Relaxed structures: Cu3BiS4

The amount of Co in Cu3BiS4 was varied, by putting it in place of one Cu atom (site 1 of 2) in cells of 32 and 16 atoms. In each cell the atoms and the lattice relaxed.

Cu3BiS4 (I-42m), relaxed in r2SCAN+rVV10:
{"group": "I-42m", "cell": {"a": 5.448, "c": 10.744}, "sites": [["Bi", "2a", 0, 0, 0], ["Cu", "2b", 0, 0, 0.5], ["Cu", "4d", 0, 0.5, 0.25], ["S", "8i", 0.2206, 0.2206, 0.6388]]}

Cu3BiS4 (I-42m), relaxed in HSE03:
{"group": "I-42m", "cell": {"a": 5.472, "c": 10.921}, "sites": [["Bi", "2a", 0, 0, 0], ["Cu", "2b", 0, 0, 0.5], ["Cu", "4d", 0, 0.5, 0.25], ["S", "8i", 0.2309, 0.2309, 0.6347]]}

Cu3BiS4 (I-42m), relaxed in HSE06:
{"group": "I-42m", "cell": {"a": 5.464, "c": 10.921}, "sites": [["Bi", "2a", 0, 0, 0], ["Cu", "2b", 0, 0, 0.5], ["Cu", "4d", 0, 0.5, 0.25], ["S", "8i", 0.2327, 0.2327, 0.634]]}

Co substituting for Cu (site 1 of 2) in Cu3BiS4 (I-42m), 8.33% Co, relaxed in r2SCAN:
{"group": "I-4m2", "cell": {"a": 7.793, "c": 21.142}, "sites": [["Bi", "4e", 0, 0, 0.2574], ["Bi", "4f", 0, 0.5, 0.0043], ["Co", "2a", 0, 0, 0], ["Cu", "2b", 0, 0, 0.5], ["Cu", "2c", 0, 0.5, 0.25], ["Cu", "2d", 0, 0.5, 0.75], ["Cu", "16j", 0.2435, 0.246, 0.8754], ["S", "8i", 0, 0.2003, 0.0667], ["S", "8i", 0, 0.2313, 0.5681], ["S", "8i", 0, 0.2708, 0.8167], ["S", "8i", 0, 0.2894, 0.3246]]}

Co substituting for Cu (site 1 of 2) in Cu3BiS4 (I-42m), 8.33% Co, relaxed in PBEsol:
{"group": "I-4m2", "cell": {"a": 7.71, "c": 20.989}, "sites": [["Bi", "4e", 0, 0, 0.2573], ["Bi", "4f", 0, 0.5, 0.0048], ["Co", "2a", 0, 0, 0], ["Cu", "2b", 0, 0, 0.5], ["Cu", "2c", 0, 0.5, 0.25], ["Cu", "2d", 0, 0.5, 0.75], ["Cu", "16j", 0.2441, 0.2468, 0.8756], ["S", "8i", 0, 0.2, 0.0674], ["S", "8i", 0, 0.229, 0.5684], ["S", "8i", 0, 0.2728, 0.8174], ["S", "8i", 0, 0.2912, 0.325]]}

Co substituting for Cu (site 1 of 2) in Cu3BiS4 (I-42m), 8.33% Co, relaxed in r2SCAN+rVV10:
{"group": "I-4m2", "cell": {"a": 7.769, "c": 20.985}, "sites": [["Bi", "4e", 0, 0, 0.2578], ["Bi", "4f", 0, 0.5, 0.0049], ["Co", "2a", 0, 0, 0], ["Cu", "2b", 0, 0, 0.5], ["Cu", "2c", 0, 0.5, 0.25], ["Cu", "2d", 0, 0.5, 0.75], ["Cu", "16j", 0.2434, 0.2464, 0.8754], ["S", "8i", 0, 0.2, 0.0671], ["S", "8i", 0, 0.2311, 0.5681], ["S", "8i", 0, 0.2711, 0.8167], ["S", "8i", 0, 0.2901, 0.3249]]}

Co substituting for Cu (site 1 of 2) in Cu3BiS4 (I-42m), 8.33% Co, relaxed in HSE06:
{"group": "I-4m2", "cell": {"a": 7.825, "c": 21.236}, "sites": [["Bi", "4e", 0, 0, 0.2583], ["Bi", "4f", 0, 0.5, 0.0055], ["Co", "2a", 0, 0, 0], ["Cu", "2b", 0, 0, 0.5], ["Cu", "2c", 0, 0.5, 0.25], ["Cu", "2d", 0, 0.5, 0.75], ["Cu", "16j", 0.2415, 0.2466, 0.875], ["S", "8i", 0, 0.1987, 0.0648], ["S", "8i", 0, 0.2412, 0.5667], ["S", "8i", 0, 0.2612, 0.814], ["S", "8i", 0, 0.2811, 0.323]]}

Co substituting for Cu (site 1 of 2) in Cu3BiS4 (I-42m), 16.7% Co, relaxed in r2SCAN:
16
Lattice="-2.7936 2.7936 -5.1881 2.7936 -2.7936 -5.1881 -5.4853 -5.4853 0" pbc="T T T"
S -4.032 -4.032 -9.046
S -1.453 -1.453 -9.046
Cu -2.798 -5.497 -7.792
Cu -5.497 -2.798 -7.792
Cu 0.012 -2.687 -7.792
Cu -2.687 0.012 -7.792
S -1.237 -4.248 -6.653
S -4.248 -1.237 -6.653
S 1.077 -1.077 -6.533
S -1.077 1.077 -6.533
Bi -2.743 -2.743 -5.106
Co 0 0 -5.093
S -4.38 -4.38 -3.631
S -1.105 -1.105 -3.631
Bi 0 0 -0.234
Cu -2.743 -2.743 -0.062

Co substituting for Cu (site 1 of 2) in Cu3BiS4 (I-42m), 16.7% Co, relaxed in PBEsol:
16
Lattice="-2.7664 2.7664 -5.1402 2.7664 -2.7664 -5.1402 -5.4261 -5.4261 0" pbc="T T T"
S -3.977 -3.977 -8.944
S -1.449 -1.449 -8.944
Cu -2.757 -5.442 -7.72
Cu -5.442 -2.757 -7.72
Cu 0.016 -2.67 -7.72
Cu -2.67 0.016 -7.72
S -1.209 -4.217 -6.591
S -4.217 -1.209 -6.591
S 1.07 -1.07 -6.493
S -1.07 1.07 -6.493
Co 0 0 -5.059
Bi -2.713 -2.713 -5.047
S -4.337 -4.337 -3.595
S -1.089 -1.089 -3.595
Bi 0 0 -0.238
Cu -2.713 -2.713 -0.053

Co substituting for Cu (site 1 of 2) in Cu3BiS4 (I-42m), 16.7% Co, relaxed in r2SCAN+rVV10:
16
Lattice="-2.7893 2.7893 -5.1402 2.7893 -2.7893 -5.1402 -5.4645 -5.4645 0" pbc="T T T"
S -4.016 -4.016 -8.969
S -1.448 -1.448 -8.969
Cu -2.788 -5.475 -7.722
Cu -5.475 -2.788 -7.722
Cu 0.01 -2.676 -7.722
Cu -2.676 0.01 -7.722
S -1.23 -4.234 -6.593
S -4.234 -1.23 -6.593
S 1.071 -1.071 -6.475
S -1.071 1.071 -6.475
Bi -2.732 -2.732 -5.046
Co 0 0 -5.035
S -4.364 -4.364 -3.577
S -1.1 -1.1 -3.577
Bi 0 0 -0.256
Cu -2.732 -2.732 -0.069

Co substituting for Cu (site 1 of 2) in Cu3BiS4 (I-42m), 16.7% Co, relaxed in HSE03:
16
Lattice="-2.8094 2.8094 -5.1679 2.8094 -2.8094 -5.1679 -5.5345 -5.5345 0" pbc="T T T"
S -4.106 -4.106 -9.101
S -1.429 -1.429 -9.101
Cu -2.875 -5.497 -7.769
Cu -5.497 -2.875 -7.769
Cu -0.037 -2.66 -7.769
Cu -2.66 -0.037 -7.769
S -1.326 -4.208 -6.616
S -4.208 -1.326 -6.616
S 1.05 -1.05 -6.486
S -1.05 1.05 -6.486
Bi -2.767 -2.767 -5.014
Co 0 0 -5.006
S -4.445 -4.445 -3.538
S -1.089 -1.089 -3.538
Bi 0 0 -0.318
Cu -2.767 -2.767 -0.126

Co substituting for Cu (site 1 of 2) in Cu3BiS4 (I-42m), 16.7% Co, relaxed in HSE06:
16
Lattice="-2.8097 2.8097 -5.1421 2.8097 -2.8097 -5.1421 -5.5424 -5.5424 0" pbc="T T T"
S -4.114 -4.114 -9.072
S -1.428 -1.428 -9.072
Cu -2.889 -5.495 -7.733
Cu -5.495 -2.889 -7.733
Cu -0.048 -2.654 -7.733
Cu -2.654 -0.048 -7.733
S -1.34 -4.202 -6.585
S -4.202 -1.34 -6.585
S 1.046 -1.046 -6.452
S -1.046 1.046 -6.452
Bi -2.771 -2.771 -4.974
Co 0 0 -4.964
S -4.457 -4.457 -3.498
S -1.086 -1.086 -3.498
Bi 0 0 -0.334
Cu -2.771 -2.771 -0.141
